Relaxed structures: P63/mmc NbSe2(0001) on Fmmm Cs2P3(001)

14 cells of NbSe2(0001) on 3 of Cs2P3(001), with [11-20] along [110]; the film is strained by −0.2% and −3.0% in the plane and +1.2% along its normal. The learned potential PET-MAD placed the film on the substrate, for up to three pairs of terminations. DFT then relaxed up to 6 Å on each side of the interface, with the rest of the substrate held and the rest of the film rigid, and the same atoms of each slab alone.

The interface (36 Cs, 28 Nb, 54 P and 56 Se atoms), relaxed in r2SCAN+rVV10:
174
Lattice="6.8602 0 0 1.1781 20.547 0 0 0 50.4" pbc="T T F"
Cs 0.197 3.427 7.688
Cs 0.59 10.276 7.688
Cs 0.983 17.125 7.688
P 3.626 3.428 9.071
P 4.019 10.277 9.071
P 4.411 17.126 9.071
P 4.896 2.092 10.148
P 2.348 4.761 10.149
P 5.289 8.941 10.148
P 2.741 11.61 10.149
P 5.682 15.79 10.148
P 3.134 18.459 10.149
Cs 1.565 1.411 11.231
Cs 5.687 5.439 11.229
Cs 1.958 8.26 11.231
Cs 6.08 12.288 11.229
Cs 2.351 15.109 11.231
Cs 6.473 19.137 11.229
P 4.916 2.095 12.289
P 2.33 4.751 12.292
P 5.309 8.944 12.289
P 2.722 11.6 12.292
P 5.702 15.793 12.289
P 3.115 18.449 12.292
P 3.627 3.425 13.381
P 4.019 10.274 13.381
P 4.412 17.122 13.381
Cs 3.43 0 14.967
Cs 0.196 3.425 14.967
Cs 3.823 6.849 14.967
Cs 0.589 10.274 14.967
Cs 4.215 13.698 14.967
Cs 0.982 17.122 14.967
P 0 0 16.552
P 0.393 6.849 16.552
P 0.785 13.698 16.552
P 5.589 1.346 17.638
P 1.664 5.503 17.638
P 5.982 8.195 17.638
P 2.057 12.352 17.638
P 6.374 15.044 17.638
P 2.449 19.201 17.638
Cs 2.088 1.972 18.71
Cs 5.165 4.877 18.71
Cs 2.481 8.821 18.71
Cs 5.557 11.726 18.71
Cs 2.874 15.67 18.71
Cs 5.95 18.575 18.71
P 5.589 1.346 19.781
P 1.664 5.503 19.781
P 5.982 8.195 19.781
P 2.057 12.352 19.781
P 6.374 15.044 19.781
P 2.449 19.201 19.781
P 0 0 20.867
P 0.393 6.849 20.867
P 0.785 13.698 20.867
Cs 3.43 0 22.452
Cs 0.196 3.425 22.452
Cs 3.823 6.849 22.452
Cs 0.589 10.274 22.452
Cs 4.215 13.698 22.452
Cs 0.982 17.122 22.452
P 3.627 3.425 24.038
P 4.019 10.274 24.038
P 4.412 17.122 24.038
P 2.315 4.754 25.134
P 5.306 8.935 25.145
P 2.709 11.601 25.143
P 5.745 15.798 25.123
P 4.919 2.096 25.161
P 3.141 18.459 25.168
Cs 5.707 5.442 26.252
Cs 1.913 8.265 26.261
Cs 6.079 12.265 26.318
Cs 2.368 15.107 26.28
Cs 6.526 19.141 26.334
Cs 1.557 1.419 26.363
P 4.917 2.138 27.294
P 2.364 4.795 27.263
P 5.251 8.913 27.276
P 2.716 11.589 27.277
P 5.73 15.773 27.255
P 3.179 18.429 27.3
P 3.637 3.476 28.375
P 3.968 10.239 28.369
P 4.485 17.104 28.372
Cs 7.043 3.729 30.124
Cs 7.333 10.189 30.094
Cs 1.202 16.866 30.117
Se 0.249 0.16 33.002
Se 3.681 0.154 33.048
Se 3.541 6.022 33.002
Se 6.967 6.021 33.015
Se 1.766 8.944 33.05
Se 5.183 8.972 33.031
Se 3.371 11.915 33.013
Se 1.582 14.826 33.038
Se 5.014 14.847 32.983
Se 1.912 3.087 33.098
Se 5.309 3.087 33.096
Se 6.808 11.934 33.054
Se 3.221 17.791 33.073
Se 6.622 17.805 33.098
Nb 1.857 5.104 34.733
Nb 5.252 5.105 34.732
Nb 3.486 7.956 34.719
Nb 6.905 7.961 34.718
Nb 1.7 10.925 34.718
Nb 5.092 10.948 34.713
Nb 3.353 13.892 34.713
Nb 6.695 13.906 34.729
Nb 4.944 16.731 34.742
Nb 1.514 16.774 34.738
Nb 3.126 19.787 34.744
Nb 0.192 2.057 34.752
Nb 3.625 2.072 34.768
Nb 6.615 19.794 34.756
Se 3.677 0.135 36.432
Se 1.89 3.111 36.383
Se 5.33 3.11 36.385
Se 3.541 6.032 36.42
Se 6.968 6.024 36.4
Se 1.75 8.956 36.371
Se 5.183 8.974 36.365
Se 3.372 11.908 36.379
Se 6.812 11.903 36.364
Se 1.587 14.812 36.385
Se 5.007 14.819 36.438
Se 3.218 17.777 36.374
Se 6.639 17.777 36.379
Se 0.255 0.153 36.457
Se 1.993 1.129 39.418
Se 5.423 1.129 39.418
Se 3.631 4.064 39.418
Se 7.061 4.064 39.418
Se 1.839 6.999 39.418
Se 5.269 6.999 39.418
Se 3.478 9.935 39.418
Se 6.908 9.935 39.418
Se 1.686 12.87 39.418
Se 5.116 12.87 39.418
Se 3.324 15.805 39.418
Se 6.754 15.805 39.418
Se 1.532 18.741 39.418
Se 4.963 18.741 39.418
Nb 0.264 2.099 41.086
Nb 3.694 2.099 41.086
Nb 1.902 5.035 41.086
Nb 5.332 5.035 41.086
Nb 3.54 7.97 41.086
Nb 6.97 7.97 41.086
Nb 1.749 10.905 41.086
Nb 5.179 10.905 41.086
Nb 3.387 13.841 41.086
Nb 6.817 13.841 41.086
Nb 1.595 16.776 41.086
Nb 5.025 16.776 41.086
Nb 3.233 19.711 41.086
Nb 6.664 19.711 41.086
Se 1.991 1.125 42.775
Se 5.421 1.125 42.775
Se 3.629 4.061 42.775
Se 7.059 4.061 42.775
Se 1.837 6.996 42.775
Se 5.267 6.996 42.775
Se 3.475 9.931 42.775
Se 6.906 9.931 42.775
Se 1.684 12.867 42.775
Se 5.114 12.867 42.775
Se 3.322 15.802 42.775
Se 6.752 15.802 42.775
Se 1.53 18.737 42.775
Se 4.96 18.737 42.775

The strained slab of P63/mmc NbSe2(0001) alone (28 Nb and 56 Se atoms), relaxed in r2SCAN+rVV10:
84
Lattice="6.8602 0 0 1.1781 20.547 0 0 0 23.04" pbc="T T F"
Se 0.262 0.167 6.659
Se 3.693 0.167 6.66
Se 1.9 3.101 6.657
Se 5.331 3.102 6.659
Se 3.539 6.037 6.66
Se 6.969 6.037 6.659
Se 1.747 8.972 6.66
Se 5.177 8.972 6.659
Se 3.385 11.907 6.658
Se 6.815 11.907 6.66
Se 1.593 14.842 6.66
Se 5.023 14.843 6.659
Se 3.232 17.777 6.659
Se 6.662 17.778 6.658
Nb 0.203 2.139 8.346
Nb 3.631 2.138 8.346
Nb 1.84 5.069 8.346
Nb 5.27 5.071 8.346
Nb 3.479 8.008 8.347
Nb 6.907 8.006 8.346
Nb 1.688 10.942 8.346
Nb 5.115 10.942 8.346
Nb 3.325 13.876 8.346
Nb 6.754 13.879 8.346
Nb 1.532 16.814 8.345
Nb 4.964 16.812 8.346
Nb 3.171 19.747 8.345
Nb 6.603 19.746 8.346
Se 0.262 0.161 10.016
Se 3.692 0.161 10.015
Se 1.9 3.095 10.018
Se 5.331 3.095 10.017
Se 3.539 6.031 10.016
Se 6.969 6.031 10.016
Se 1.747 8.966 10.017
Se 5.177 8.967 10.017
Se 3.385 11.902 10.017
Se 6.816 11.902 10.016
Se 1.594 14.837 10.016
Se 5.023 14.837 10.017
Se 3.232 17.772 10.015
Se 6.662 17.772 10.017
Se 1.97 1.157 12.993
Se 5.4 1.157 12.993
Se 3.608 4.092 12.993
Se 7.039 4.092 12.993
Se 1.817 7.027 12.993
Se 5.247 7.027 12.993
Se 3.455 9.962 12.993
Se 6.885 9.962 12.993
Se 1.663 12.898 12.993
Se 5.093 12.898 12.993
Se 3.302 15.833 12.993
Se 6.732 15.833 12.993
Se 1.51 18.768 12.993
Se 4.94 18.768 12.993
Nb 0.241 2.127 14.662
Nb 3.671 2.127 14.662
Nb 1.879 5.062 14.662
Nb 5.309 5.062 14.662
Nb 3.518 7.998 14.662
Nb 6.948 7.998 14.662
Nb 1.726 10.933 14.662
Nb 5.156 10.933 14.662
Nb 3.364 13.868 14.662
Nb 6.794 13.868 14.662
Nb 1.572 16.804 14.662
Nb 5.003 16.804 14.662
Nb 3.211 19.739 14.662
Nb 6.641 19.739 14.662
Se 1.968 1.153 16.351
Se 5.398 1.153 16.351
Se 3.606 4.088 16.351
Se 7.036 4.088 16.351
Se 1.815 7.024 16.351
Se 5.245 7.024 16.351
Se 3.453 9.959 16.351
Se 6.883 9.959 16.351
Se 1.661 12.894 16.351
Se 5.091 12.894 16.351
Se 3.299 15.83 16.351
Se 6.729 15.83 16.351
Se 1.508 18.765 16.351
Se 4.938 18.765 16.351
